Relaxed structures from a DFT study of these cases:
- an O vacancy near the interface of amorphous SiO2 on amorphous InGaZnO4
- an O vacancy with added 2 H near the interface of amorphous SiO2 on amorphous InGaZnO4

They can include metastable forms and reference structures, such as a clean host or a free molecule. Learned potentials proposed many of the starting structures, and made any amorphous part.

A periodic cell (Ga20H2In20O149Si35Zn20, charge +2), relaxed in r2SCAN:
246
Lattice="11 0 0 0 11 0 0 0 26.3236" pbc="T T T"
O 6.939 4.525 0.022
Si 9.357 10.049 0.09
O 4.798 10.257 0.053
O 7.665 9.951 0.189
O 9.849 0.512 0.403
O 6.803 1.873 0.486
Zn 8.92 2.104 0.526
O 1.557 7.477 0.508
O 4.715 3.711 0.611
Zn 0.465 5.791 0.598
Ga 6.32 0.131 0.732
O 2.209 2.502 0.761
O 2.147 10.417 0.816
In 5.428 5.782 0.904
O 9.551 6.028 0.975
O 6.639 7.472 1.136
O 10.027 9.02 1.181
In 8.622 7.573 1.868
Ga 0.916 8.711 1.886
Zn 3.033 3.881 1.978
O 9.132 3.191 2.118
In 1.893 0.987 2.186
O 1.091 4.734 2.212
O 6.034 10.796 2.499
O 4.308 5.41 2.673
Zn 4.588 9.39 2.661
O 2.696 8.456 2.836
Ga 10.737 3.596 2.857
O 10.969 7.468 3.087
O 0.717 10.252 3.134
O 6.043 2.853 3.231
Zn 7.877 2.413 3.281
O 3.49 10.936 3.349
O 0.521 2.031 3.407
O 3.186 2.556 3.459
Zn 3.665 6.994 3.721
O 8.16 8.559 3.656
Ga 5.543 4.522 3.793
Zn 7.389 10.293 3.845
O 7.005 5.64 3.877
Zn 0.802 5.905 3.891
In 5.006 1.23 4.005
Ga 2.225 9.834 4.146
O 8.536 0.847 4.208
O 5.124 8.247 4.233
O 10.362 4.502 4.494
In 10.611 0.602 4.662
Zn 6.834 7.427 4.811
In 9.957 8.171 4.768
O 2.41 6.152 4.95
Ga 2.493 2.202 5.136
In 8.406 4.916 5.279
O 6.167 10.939 5.284
O 1.71 0.554 5.423
O 4.76 4.625 5.47
O 7.237 3.213 5.733
O 2.645 9.025 5.71
O 8.592 6.931 5.821
O 10.53 9.834 5.771
O 4.198 1.898 5.931
Zn 5.017 9.371 5.921
O 0.2 7 6.099
In 7.837 1.224 6.34
O 10.024 1.818 6.344
O 1.796 3.55 6.257
Zn 10.793 3.608 6.332
Ga 3.106 4.943 6.256
Ga 1.915 7.518 6.478
Ga 5.588 3.507 6.745
O 6.186 7.977 6.859
O 9.361 4.759 7.257
In 1.937 10.473 7.255
O 3.181 6.433 7.399
Ga 9.963 6.599 7.451
O 8.083 10.497 7.523
Ga 4.436 0.973 7.647
Zn 9.952 9.816 7.622
O 4.233 10.144 7.577
O 6.055 1.843 7.658
O 3.875 3.89 7.877
O 6.358 4.907 7.881
Zn 5.218 6.625 7.894
Ga 7.468 8.782 7.913
O 1.595 8.58 8.168
O 2.683 1.235 8.262
O 9.179 8.081 8.269
Zn 10.258 1.615 8.366
Ga 2.291 3.013 8.43
O 8.4 2.248 8.516
O 0.251 10.949 8.482
Ga 7.902 4.059 8.561
O 0.462 3.207 8.736
O 0.404 6.089 8.691
Ga 6.754 1.502 9.423
In 2.261 6.948 9.374
O 4.418 7.593 9.477
Ga 10.759 4.67 9.632
O 6.815 9.008 9.645
O 4.971 0.724 9.727
Zn 4.759 4.091 9.742
In 4.742 9.627 9.716
O 8.918 5.002 9.809
Zn 0.874 9.632 9.975
O 6.527 3.283 10.097
O 3.028 3.082 10.242
O 3.45 5.581 10.593
O 2.791 10.108 10.706
O 7.528 0.654 10.886
In 3.064 1.13 10.879
In 8.303 9.64 10.925
O 10.257 10.293 10.887
O 1.391 7.977 11.08
Ga 8.106 5.873 11.204
O 0.417 4.977 11.345
O 6.276 5.949 11.27
Ga 4.696 6.849 11.252
O 9.686 2.463 11.386
Zn 2.276 4.306 11.546
O 9.024 7.376 11.662
Ga 10.522 0.882 11.809
O 1.217 1.569 11.91
In 7.678 2.508 11.901
O 4.731 8.604 11.985
In 0.152 6.938 12.39
O 8.082 4.541 12.538
Zn 10.238 3.941 12.584
In 2.665 8.954 12.682
O 5.763 2.791 12.883
O 7.537 9.496 12.916
O 3.589 1.31 12.957
In 6.089 4.835 13.179
O 4.398 5.971 13.156
O 9.905 0.082 13.441
O 2.422 4.228 13.492
O 2.06 6.941 13.514
Zn 8.544 7.939 13.542
Ga 5.737 9.216 13.481
O 5.888 0.208 13.64
Si 5.01 1.567 13.683
O 10.242 5.61 13.745
O 10.397 8.433 13.742
O 1.376 10.203 13.7
Zn 7.893 0.168 13.928
In 1.775 2.076 13.886
Si 2.996 5.694 13.991
O 8.165 2.074 14.104
O 10.757 2.803 14.092
Si 10.858 9.932 14.145
O 6.675 7.578 14.33
O 4.117 9.164 14.474
Si 9.437 2.571 14.995
O 4.66 2.085 15.167
O 6.619 5.119 15.257
Si 9.828 5.479 15.285
H 7.334 4.482 15.517
O 9.029 4.07 15.571
O 3.385 5.676 15.567
O 8.713 6.648 15.63
Si 7.083 6.696 15.622
O 10.487 10.097 15.729
O 1.746 1.825 15.86
Si 4.051 9.598 16.053
O 9.711 1.594 16.247
O 0.122 5.594 16.206
O 5.428 10.425 16.291
O 7.95 10.71 16.349
O 2.723 10.421 16.408
Si 9.548 0.033 16.637
Si 4.845 2.289 16.769
Si 2.322 0.887 17.003
O 4.638 3.85 17.02
O 6.493 7.159 17.01
Si 3.6 5.075 17.067
O 4.154 8.362 17.061
Si 6.576 0.099 17.191
O 6.316 1.704 17.162
O 3.716 1.497 17.613
O 2.136 4.674 17.646
Si 0.688 5.417 17.701
Si 5.163 7.449 17.921
O 4.322 6.093 18.092
O 9.877 10.773 18.18
O 1.31 0.789 18.258
O 0.857 6.921 18.279
O 10.643 4.551 18.574
O 6.589 10.55 18.699
Si 10.923 0.637 19.076
O 10.181 2.048 19.325
O 5.771 8.12 19.261
Si 1.423 7.313 19.735
O 2.809 8.139 19.663
H 3.006 2.843 19.812
Si 10.438 3.55 19.831
Si 5.96 9.63 19.883
O 3.274 3.626 20.315
O 4.455 10.046 20.332
Si 5.204 3.866 20.538
O 1.72 5.914 20.479
O 0.212 10.893 20.458
O 0.374 8.237 20.55
O 0.807 3.478 20.688
O 9.225 4.087 20.764
O 4.77 5.462 20.929
Si 3.453 8.928 20.94
Si 2.012 4.46 21.061
O 6.837 9.748 21.218
Si 0.672 9.633 21.348
O 2.253 9.697 21.694
O 4.155 7.844 21.925
O 5.156 3.165 22.081
Si 4.985 6.462 22.154
Si 8.933 3.921 22.349
O 6.557 6.814 22.285
O 7.714 2.925 22.633
O 2.245 4.62 22.626
O 10.892 9.681 22.736
O 6.135 0.812 22.822
O 8.91 7.982 22.836
Si 6.831 10.35 22.753
Si 6.217 2.413 23.021
O 10.32 3.442 23.021
O 8.602 5.357 23.099
O 8.414 10.573 23.083
Si 7.859 6.826 23.205
Si 9.472 9.403 23.41
O 4.509 5.689 23.531
O 6.164 9.327 23.793
Si 3.058 5.062 23.945
O 5.874 2.794 24.571
Si 10.664 3.432 24.607
O 2.352 6.332 24.697
O 7.531 6.886 24.804
O 0.823 2.339 24.855
O 3.05 3.712 24.855
O 9.713 9.347 24.998
O 2.856 9.074 25.07
O 3.067 0.921 25.158
O 10.971 4.918 25.209
O 9.201 3.155 25.297
Si 2.328 2.368 25.463
In 8.738 5.253 25.599
In 6.184 8.437 25.611
Si 2.755 7.556 25.692
Si 3.192 10.455 25.896
Si 6.023 3.177 26.13
O 4.301 7.258 26.195

A periodic cell (Ga20H2In20O149Si35Zn20, charge +2), relaxed in r2SCAN:
246
Lattice="11 0 0 0 11 0 0 0 26.3236" pbc="T T T"
Si 9.345 10.08 0.091
O 4.745 10.28 0.106
O 7.647 9.963 0.154
O 6.698 1.877 0.317
O 9.766 0.558 0.43
O 4.626 3.754 0.537
O 1.593 7.43 0.524
Zn 8.847 2.155 0.608
Zn 0.478 5.761 0.599
Ga 6.294 0.146 0.731
O 2.154 2.474 0.733
O 2.081 10.387 0.827
In 5.447 5.787 0.979
O 9.583 6.01 1.021
O 6.727 7.431 1.168
O 10.041 9.037 1.151
Ga 0.961 8.734 1.897
Zn 3.011 3.87 1.984
In 8.714 7.574 1.954
In 1.896 0.988 2.22
O 9.069 3.227 2.187
O 1.089 4.723 2.211
O 6.093 10.802 2.501
O 4.332 5.391 2.701
Zn 4.644 9.393 2.719
Ga 10.708 3.612 2.887
O 2.721 8.456 2.85
O 10.96 7.49 3.093
O 6.041 2.855 3.176
O 0.752 10.255 3.165
O 3.526 10.933 3.334
O 0.478 2.026 3.372
O 3.175 2.541 3.452
Zn 7.893 2.479 3.49
O 8.2 8.567 3.71
Ga 5.593 4.516 3.819
Zn 3.692 6.994 3.754
O 7.052 5.642 3.933
Zn 0.825 5.923 3.903
Zn 7.425 10.302 3.898
In 5.05 1.221 4.01
Ga 2.266 9.841 4.175
O 8.581 0.837 4.273
O 5.163 8.226 4.254
O 10.386 4.543 4.519
In 10.667 0.619 4.707
In 9.995 8.194 4.83
O 2.436 6.157 4.95
Zn 6.859 7.42 4.883
Ga 2.586 2.236 5.18
O 6.162 10.906 5.296
O 1.792 0.586 5.427
In 8.434 4.961 5.399
O 4.801 4.613 5.478
O 7.305 3.177 5.621
O 2.715 9.025 5.732
O 10.682 9.835 5.8
O 4.294 1.921 5.939
O 8.619 6.981 5.901
Zn 5.032 9.323 5.975
O 0.219 7.007 6.145
O 10.109 1.893 6.341
O 1.899 3.574 6.302
Ga 3.185 5.007 6.297
In 7.925 1.258 6.389
Zn 10.898 3.678 6.352
Ga 1.924 7.546 6.528
Ga 5.668 3.53 6.761
O 6.226 7.956 6.942
O 9.457 4.778 7.321
In 2.048 10.512 7.27
O 8.248 10.486 7.396
O 3.052 6.412 7.464
Ga 10.025 6.634 7.549
O 4.29 10.183 7.605
Ga 4.559 1.001 7.657
O 6.175 1.863 7.691
O 6.601 4.916 7.731
Zn 10.1 9.827 7.667
Ga 7.548 8.851 7.848
O 4.028 3.924 7.913
O 1.604 8.638 8.199
O 2.816 1.279 8.293
Zn 10.388 1.672 8.34
O 9.228 8.135 8.346
Ga 2.416 3.064 8.447
Zn 5.686 6.647 8.372
O 0.376 0.029 8.466
O 8.512 2.208 8.558
Ga 8.002 4.035 8.62
O 0.582 3.26 8.75
O 0.375 6.164 8.826
In 2.307 6.967 9.415
Ga 6.869 1.49 9.545
O 4.368 7.683 9.513
O 6.869 9.188 9.553
Ga 10.82 4.661 9.712
In 4.789 9.655 9.748
O 5.107 0.735 9.792
Zn 4.868 4.149 9.796
O 6.648 3.335 10.015
O 8.975 4.905 9.964
Zn 0.967 9.642 9.963
O 3.146 3.089 10.262
O 6.335 6.228 10.417
O 3.564 5.593 10.58
O 10.292 10.299 10.743
O 2.86 10.129 10.768
In 3.126 1.149 10.866
In 8.431 9.44 10.857
O 7.764 0.78 11.065
O 1.427 8.028 11.12
Ga 7.973 5.935 11.176
O 0.645 4.993 11.331
Ga 4.809 6.82 11.3
O 9.891 2.625 11.413
Zn 2.503 4.315 11.595
O 9.027 7.365 11.641
Ga 10.508 0.898 11.65
In 7.869 2.867 11.825
O 1.255 1.448 11.911
O 4.758 8.554 12.102
In 0.196 6.901 12.351
O 5.815 2.656 12.562
O 7.631 4.815 12.599
Zn 10.901 3.777 12.684
In 2.704 9.001 12.743
O 7.538 9.423 12.762
O 3.637 1.158 12.98
O 4.571 5.859 13.103
Zn 7.896 0.312 13.223
O 9.929 0.074 13.28
Si 5.109 1.543 13.525
O 2.458 4.308 13.494
O 2.195 7.013 13.491
O 10.31 5.464 13.607
Zn 8.528 7.926 13.579
Ga 5.771 9.23 13.571
O 5.963 0.185 13.678
O 10.443 8.42 13.656
In 5.951 4.393 13.813
O 8.269 2.123 13.925
Si 3.112 5.736 13.93
O 1.333 10.268 13.918
In 1.749 1.47 13.98
Si 10.739 9.929 14.126
O 10.951 2.596 14.22
O 6.654 7.833 14.523
O 4.095 9.38 14.584
O 4.992 2.53 14.853
Si 9.481 2.518 14.942
Si 9.796 5.425 15.133
O 8.686 6.626 15.33
H 4.171 2.474 15.396
O 9.113 4.009 15.474
O 6.368 5.297 15.535
O 3.476 5.718 15.523
O 10.114 10.033 15.63
Si 7.051 6.722 15.652
O 2.548 1.881 15.825
O 0.057 5.646 16.104
O 9.657 1.548 16.219
Si 4.11 9.787 16.17
O 5.274 10.899 16.4
Si 9.396 0.025 16.688
O 7.787 10.875 16.746
O 2.753 10.455 16.761
Si 3.595 5.204 17.046
O 6.794 7.278 17.148
O 4.472 8.528 17.095
Si 2.529 1.02 17.189
O 4.389 3.794 17.164
Si 6.412 0.332 17.456
Si 0.551 5.472 17.615
O 2.103 5.004 17.654
O 6.246 1.933 17.788
Si 5.388 7.496 17.919
O 1.166 1.17 18.027
O 4.473 6.166 18.02
O 10.004 10.714 18.149
O 3.699 1.532 18.231
Si 4.857 2.671 18.218
O 0.435 6.945 18.282
O 10.619 4.425 18.435
O 6.273 10.591 18.883
Si 10.967 0.703 18.992
O 10.046 1.984 19.368
O 5.806 8.045 19.392
O 2.5 8.035 19.585
Si 10.361 3.513 19.744
Si 1.026 7.356 19.709
Si 5.806 9.553 20.008
Si 4.693 3.843 20.346
O 0.547 10.986 20.316
O 3.125 4.13 20.441
O 0.05 8.4 20.46
O 4.269 9.816 20.465
O 1.195 6.019 20.602
O 0.693 3.46 20.66
O 9.145 4.11 20.658
O 5.458 5.168 20.852
Si 3.249 8.642 20.896
Si 1.72 4.596 21.108
Si 0.59 9.694 21.285
O 6.691 9.75 21.333
H 4.371 1.972 21.733
O 3.991 7.398 21.65
O 4.948 2.754 21.785
O 2.103 9.354 21.791
Si 5.049 6.243 22.038
Si 8.839 3.988 22.238
O 7.489 3.077 22.42
O 6.449 6.912 22.435
O 10.709 9.949 22.59
O 1.887 4.682 22.7
O 8.851 8.082 22.836
O 6.018 0.812 22.904
Si 6.704 10.318 22.859
Si 6.181 2.392 23.014
O 10.125 3.388 22.997
O 8.556 5.427 22.956
O 4.397 5.346 23.244
Si 7.851 6.88 23.214
O 8.257 10.627 23.203
Si 9.408 9.513 23.406
Si 2.931 4.976 23.889
O 6.006 9.333 23.894
O 5.75 2.949 24.447
Si 10.547 3.413 24.577
O 2.963 3.595 24.747
O 2.463 6.287 24.72
O 0.705 2.313 24.825
O 7.599 6.899 24.823
O 9.759 9.444 24.971
O 2.963 0.862 25.132
O 2.86 9.033 25.095
O 10.904 4.9 25.169
O 9.101 3.161 25.313
Si 2.214 2.306 25.442
In 8.718 5.267 25.677
Si 2.8 7.522 25.727
In 6.216 8.418 25.692
Si 3.149 10.423 25.924
Si 5.928 3.217 26.068
O 4.354 7.25 26.218
O 6.873 4.538 26.296

A periodic cell (Ga20H2In20O149Si35Zn20, charge +2), relaxed in r2SCAN:
246
Lattice="11 0 0 0 11 0 0 0 26.3236" pbc="T T T"
O 7.637 9.968 0.147
Si 9.336 10.084 0.085
O 4.736 10.284 0.099
O 6.689 1.881 0.311
O 9.757 0.563 0.424
O 4.617 3.759 0.531
O 1.583 7.434 0.517
Zn 8.838 2.159 0.602
Zn 0.469 5.765 0.593
Ga 6.285 0.15 0.725
O 2.145 2.479 0.727
O 2.071 10.392 0.821
In 5.437 5.791 0.973
O 9.574 6.015 1.015
O 10.031 9.041 1.145
O 6.716 7.436 1.163
In 8.704 7.578 1.947
Ga 0.951 8.739 1.89
Zn 3.002 3.874 1.978
In 1.887 0.993 2.214
O 9.059 3.232 2.181
O 1.08 4.727 2.204
O 6.084 10.806 2.494
O 4.322 5.395 2.695
Zn 4.635 9.397 2.712
O 2.713 8.46 2.844
Ga 10.699 3.616 2.881
O 10.952 7.495 3.086
O 6.031 2.859 3.17
O 0.743 10.258 3.159
O 3.518 10.937 3.329
O 0.469 2.03 3.365
O 3.166 2.545 3.446
Zn 7.883 2.484 3.484
Zn 3.683 6.998 3.748
O 8.19 8.571 3.703
Ga 5.583 4.521 3.813
O 7.043 5.646 3.926
Zn 0.816 5.927 3.896
Zn 7.416 10.307 3.89
In 5.041 1.225 4.005
O 5.154 8.23 4.248
Ga 2.257 9.845 4.167
O 8.571 0.842 4.266
O 10.377 4.547 4.513
In 10.657 0.624 4.7
In 9.986 8.198 4.822
O 2.426 6.161 4.944
Zn 6.85 7.424 4.877
Ga 2.576 2.24 5.174
O 6.154 10.91 5.291
O 1.781 0.591 5.421
In 8.425 4.965 5.392
O 4.792 4.617 5.471
O 7.295 3.182 5.614
O 2.704 9.029 5.726
O 10.666 9.841 5.794
O 4.284 1.924 5.933
O 8.61 6.984 5.893
Zn 5.023 9.327 5.969
O 0.209 7.013 6.138
O 10.099 1.897 6.334
O 1.89 3.578 6.297
Zn 10.888 3.683 6.346
Ga 3.175 5.012 6.29
In 7.915 1.262 6.381
Ga 1.915 7.55 6.522
Ga 5.659 3.535 6.755
O 6.217 7.961 6.936
O 9.448 4.783 7.315
In 2.039 10.517 7.263
O 8.234 10.495 7.4
O 3.043 6.416 7.458
Ga 10.015 6.639 7.541
O 4.281 10.187 7.598
Ga 4.55 1.005 7.653
O 6.166 1.868 7.684
O 6.591 4.92 7.726
Zn 10.088 9.834 7.661
Ga 7.537 8.856 7.844
O 4.019 3.929 7.907
O 1.595 8.643 8.193
O 2.806 1.284 8.287
Zn 10.379 1.677 8.333
O 9.218 8.14 8.337
Ga 2.407 3.069 8.44
Zn 5.677 6.652 8.366
O 0.366 0.034 8.46
O 8.504 2.214 8.552
Ga 7.993 4.04 8.614
O 0.573 3.265 8.744
O 0.365 6.17 8.819
In 2.298 6.971 9.409
Ga 6.862 1.493 9.535
O 4.359 7.686 9.507
O 6.858 9.187 9.55
Ga 10.81 4.667 9.704
In 4.779 9.659 9.741
O 5.099 0.739 9.783
Zn 4.859 4.154 9.79
O 6.639 3.338 10.009
O 8.966 4.91 9.958
Zn 0.957 9.646 9.957
O 3.137 3.093 10.255
O 6.324 6.229 10.413
O 3.553 5.598 10.575
O 10.283 10.302 10.739
O 2.851 10.133 10.762
In 3.116 1.153 10.859
In 8.42 9.448 10.852
O 7.755 0.781 11.056
O 1.418 8.032 11.114
Ga 7.963 5.939 11.171
O 0.634 4.997 11.325
Ga 4.799 6.824 11.295
O 9.88 2.628 11.408
Ga 10.499 0.901 11.645
Zn 2.492 4.319 11.589
O 9.016 7.369 11.636
In 7.858 2.869 11.818
O 1.246 1.453 11.905
O 4.749 8.558 12.097
In 0.186 6.905 12.345
O 5.806 2.659 12.556
O 7.622 4.817 12.594
Zn 10.889 3.781 12.678
In 2.694 9.005 12.737
O 7.529 9.429 12.758
O 3.627 1.163 12.973
O 4.562 5.863 13.098
Zn 7.886 0.316 13.221
O 9.92 0.079 13.275
Si 5.099 1.547 13.519
O 2.45 4.311 13.488
O 2.185 7.016 13.484
O 10.301 5.469 13.601
Zn 8.518 7.93 13.573
Ga 5.762 9.234 13.566
O 5.953 0.189 13.672
O 10.434 8.425 13.65
In 5.942 4.398 13.807
O 8.258 2.127 13.921
Si 3.102 5.739 13.924
O 1.324 10.273 13.912
In 1.739 1.476 13.974
Si 10.73 9.933 14.121
O 10.941 2.601 14.214
O 6.645 7.837 14.518
O 4.085 9.384 14.579
O 4.983 2.535 14.846
Si 9.471 2.522 14.936
Si 9.787 5.43 15.127
O 8.677 6.631 15.324
H 4.162 2.479 15.391
O 9.104 4.014 15.469
O 6.359 5.301 15.53
O 3.466 5.722 15.517
Si 7.041 6.726 15.646
O 10.105 10.038 15.625
O 2.538 1.886 15.819
O 0.048 5.651 16.099
O 9.647 1.552 16.214
Si 4.1 9.791 16.165
O 5.265 10.903 16.394
Si 9.386 0.03 16.683
O 7.778 10.88 16.741
O 2.744 10.459 16.755
Si 3.586 5.208 17.041
O 6.785 7.282 17.142
O 4.462 8.532 17.09
Si 2.519 1.025 17.182
O 4.379 3.798 17.158
Si 6.402 0.336 17.45
O 2.094 5.01 17.649
Si 0.541 5.477 17.61
O 6.236 1.937 17.783
Si 5.379 7.5 17.913
O 1.155 1.174 18.02
O 4.464 6.17 18.014
O 9.994 10.719 18.144
O 3.689 1.536 18.225
Si 4.847 2.675 18.213
O 0.424 6.949 18.277
O 10.61 4.428 18.429
O 6.262 10.596 18.877
Si 10.957 0.707 18.987
O 10.036 1.988 19.363
O 5.796 8.049 19.386
O 2.49 8.039 19.58
Si 10.352 3.517 19.738
Si 1.015 7.36 19.704
Si 5.796 9.557 20.003
Si 4.683 3.847 20.34
O 0.538 10.99 20.309
O 3.116 4.136 20.435
O 0.04 8.404 20.454
O 4.258 9.82 20.46
O 1.185 6.023 20.597
O 0.684 3.463 20.654
O 9.136 4.114 20.653
O 5.449 5.172 20.846
Si 3.239 8.646 20.89
Si 1.711 4.6 21.102
Si 0.58 9.698 21.279
O 6.681 9.755 21.327
O 3.981 7.402 21.644
H 4.361 1.977 21.729
O 4.938 2.758 21.78
O 2.092 9.357 21.786
Si 5.04 6.247 22.033
Si 8.829 3.992 22.232
O 7.481 3.08 22.413
O 6.44 6.916 22.429
O 10.699 9.954 22.584
O 1.878 4.686 22.694
O 8.842 8.086 22.83
O 6.008 0.816 22.899
Si 6.694 10.322 22.853
Si 6.171 2.396 23.009
O 10.116 3.393 22.991
O 8.546 5.431 22.95
O 4.388 5.35 23.238
Si 7.842 6.884 23.208
O 8.246 10.631 23.198
Si 9.398 9.517 23.4
Si 2.922 4.98 23.883
O 5.996 9.337 23.888
O 5.742 2.954 24.441
Si 10.538 3.417 24.572
O 2.954 3.6 24.741
O 2.453 6.291 24.714
O 0.696 2.317 24.819
O 7.59 6.904 24.817
O 9.749 9.448 24.965
O 2.954 0.866 25.125
O 2.85 9.038 25.088
O 10.895 4.904 25.163
O 9.092 3.165 25.307
Si 2.205 2.31 25.436
In 8.709 5.271 25.671
Si 2.79 7.526 25.721
In 6.206 8.423 25.686
Si 3.14 10.427 25.918
Si 5.919 3.222 26.062
O 4.345 7.254 26.212
O 6.864 4.543 26.29

A periodic cell (Ga20H2In20O149Si35Zn20, charge +2), relaxed in r2SCAN:
246
Lattice="11 0 0 0 11 0 0 0 26.3236" pbc="T T T"
Si 9.336 10.063 0.071
O 4.758 10.27 0.107
O 7.638 9.956 0.155
O 6.721 1.879 0.32
O 9.769 0.548 0.361
O 4.654 3.752 0.539
O 1.594 7.436 0.512
Zn 8.861 2.148 0.578
Zn 0.476 5.767 0.602
Ga 6.303 0.154 0.73
O 2.188 2.484 0.742
O 2.094 10.393 0.827
In 5.46 5.777 0.962
O 9.574 6.032 0.982
O 6.717 7.437 1.159
O 10.04 9.048 1.154
In 8.703 7.58 1.937
Ga 0.962 8.738 1.888
Zn 3.034 3.874 1.982
In 1.914 0.993 2.219
O 9.091 3.214 2.168
O 1.095 4.728 2.209
O 6.097 10.81 2.501
O 4.343 5.394 2.696
Zn 4.651 9.396 2.711
O 2.728 8.457 2.844
Ga 10.721 3.61 2.88
O 10.968 7.489 3.083
O 6.051 2.857 3.184
O 0.759 10.256 3.162
O 3.534 10.934 3.34
O 0.495 2.028 3.372
O 3.189 2.546 3.457
Zn 7.903 2.473 3.455
Zn 3.701 6.995 3.745
O 8.201 8.566 3.701
Ga 5.6 4.52 3.818
O 7.059 5.645 3.93
Zn 0.836 5.924 3.893
Zn 7.432 10.305 3.89
In 5.057 1.225 4.013
Ga 2.272 9.836 4.167
O 8.586 0.843 4.263
O 5.167 8.233 4.254
O 10.392 4.542 4.513
In 10.672 0.622 4.701
In 9.999 8.191 4.817
O 2.442 6.163 4.947
Zn 6.864 7.423 4.877
Ga 2.588 2.238 5.179
O 6.176 10.912 5.299
O 1.791 0.591 5.43
In 8.442 4.96 5.391
O 4.807 4.617 5.479
O 7.306 3.186 5.635
O 2.714 9.03 5.732
O 10.661 9.84 5.792
O 4.294 1.921 5.943
O 8.625 6.98 5.895
Zn 5.039 9.33 5.971
O 0.223 7.014 6.144
O 10.109 1.897 6.335
O 1.903 3.578 6.303
Zn 10.902 3.682 6.344
Ga 3.188 5.01 6.292
In 7.924 1.262 6.378
Ga 1.929 7.548 6.524
Ga 5.675 3.539 6.765
O 6.231 7.963 6.939
O 9.463 4.783 7.32
In 2.053 10.518 7.268
O 8.24 10.507 7.425
O 3.052 6.412 7.463
Ga 10.026 6.642 7.543
O 4.293 10.19 7.602
Ga 4.561 1.008 7.659
O 6.177 1.868 7.693
O 6.601 4.925 7.742
Zn 10.096 9.839 7.66
Ga 7.549 8.86 7.848
O 4.032 3.93 7.918
O 1.612 8.643 8.202
O 2.82 1.285 8.306
Zn 10.391 1.681 8.331
O 9.23 8.144 8.339
Zn 5.688 6.653 8.367
O 0.378 0.035 8.46
Ga 2.42 3.073 8.452
O 8.517 2.219 8.559
Ga 8.01 4.043 8.617
O 0.587 3.266 8.754
O 0.375 6.175 8.829
In 2.311 6.969 9.413
Ga 6.876 1.493 9.535
O 4.372 7.682 9.508
O 6.867 9.176 9.557
Ga 10.823 4.669 9.71
In 4.79 9.656 9.743
O 5.114 0.736 9.794
Zn 4.871 4.159 9.8
O 6.649 3.337 10.019
O 8.978 4.913 9.966
Zn 0.969 9.644 9.955
O 3.15 3.102 10.271
O 6.332 6.22 10.425
O 3.561 5.604 10.599
O 10.296 10.301 10.739
In 8.431 9.453 10.85
O 2.861 10.134 10.764
In 3.127 1.155 10.855
O 7.767 0.783 11.061
O 1.434 8.03 11.125
Ga 7.973 5.939 11.178
O 0.647 4.999 11.336
Ga 4.812 6.827 11.302
O 9.882 2.634 11.405
Ga 10.504 0.907 11.634
Zn 2.507 4.32 11.617
O 9.027 7.371 11.64
In 7.859 2.874 11.819
O 1.251 1.459 11.896
O 4.762 8.562 12.089
In 0.203 6.905 12.354
O 5.811 2.669 12.579
O 7.637 4.822 12.607
Zn 10.88 3.789 12.674
In 2.702 9.005 12.731
O 7.539 9.439 12.758
O 3.629 1.174 12.978
O 4.581 5.877 13.131
Zn 7.891 0.327 13.222
O 9.925 0.089 13.268
Si 5.098 1.552 13.533
O 2.477 4.319 13.519
O 2.202 7.021 13.515
O 10.319 5.479 13.62
Zn 8.529 7.937 13.565
O 10.442 8.43 13.645
Ga 5.772 9.241 13.553
O 5.955 0.194 13.68
In 5.958 4.402 13.822
O 8.261 2.139 13.924
O 1.33 10.279 13.9
In 1.736 1.481 13.964
Si 3.123 5.748 13.957
Si 10.737 9.941 14.108
O 10.944 2.616 14.208
O 6.652 7.834 14.501
O 4.078 9.379 14.552
O 4.979 2.527 14.871
Si 9.477 2.535 14.934
Si 9.8 5.44 15.143
O 8.687 6.641 15.337
H 4.152 2.47 15.404
O 9.113 4.024 15.477
O 6.37 5.309 15.55
O 3.489 5.723 15.563
Si 7.051 6.737 15.638
O 10.112 10.042 15.611
O 2.502 1.881 15.824
O 0.053 5.664 16.128
Si 4.061 9.777 16.137
O 9.661 1.56 16.205
O 5.237 10.862 16.398
Si 9.367 0.036 16.647
O 7.755 10.904 16.64
O 2.701 10.438 16.717
O 4.391 8.489 17.048
Si 3.586 5.192 17.08
O 6.772 7.324 17.123
Si 2.473 0.997 17.172
O 4.373 3.79 17.231
Si 6.4 0.319 17.413
Si 0.533 5.487 17.644
O 2.094 5.024 17.69
O 6.203 1.905 17.779
Si 5.367 7.538 17.882
O 1.112 1.124 18.019
O 4.497 6.161 18.08
O 9.918 10.715 18.126
O 3.652 1.486 18.206
Si 4.812 2.617 18.254
O 0.432 6.956 18.318
O 10.579 4.452 18.453
O 6.344 10.544 18.826
Si 10.885 0.698 18.971
O 9.98 1.998 19.317
O 5.756 8.054 19.373
O 2.501 8.062 19.599
Si 10.293 3.514 19.743
H 4.947 5.783 19.722
Si 1.049 7.335 19.744
Si 5.799 9.581 19.98
O 0.412 10.972 20.307
O 4.253 9.9 20.361
Si 4.622 3.615 20.454
O 3.06 3.935 20.495
O 0.07 8.348 20.527
O 5.146 5.336 20.595
O 1.295 5.972 20.576
O 0.614 3.438 20.661
O 9.094 4.091 20.69
Si 3.228 8.772 20.869
Si 1.688 4.516 21.125
Si 0.542 9.706 21.295
O 6.649 9.738 21.323
O 3.999 7.573 21.684
O 5.16 2.982 21.814
O 2.09 9.482 21.758
Si 4.962 6.348 22.021
Si 8.862 3.927 22.29
O 6.463 6.785 22.307
O 7.625 2.93 22.56
O 10.675 9.915 22.613
O 1.829 4.657 22.716
O 8.814 8.036 22.806
O 5.986 0.804 22.911
Si 6.655 10.324 22.852
Si 6.159 2.397 22.974
O 10.213 3.421 23.003
O 8.547 5.377 23.002
O 4.333 5.375 23.137
Si 7.82 6.831 23.188
O 8.219 10.582 23.201
Si 9.36 9.465 23.401
Si 2.898 4.98 23.872
O 5.976 9.277 23.85
O 5.755 2.947 24.443
Si 10.6 3.432 24.587
O 2.471 6.316 24.681
O 0.745 2.321 24.844
O 2.985 3.629 24.76
O 7.515 6.875 24.783
O 9.707 9.366 24.967
O 2.997 0.875 25.147
O 2.868 9.043 25.091
O 10.951 4.92 25.176
O 9.151 3.181 25.312
Si 2.255 2.32 25.449
In 8.721 5.272 25.636
Si 2.8 7.529 25.717
In 6.196 8.429 25.683
Si 3.163 10.43 25.923
Si 5.947 3.213 26.044
O 4.349 7.241 26.21
O 6.897 4.531 26.294
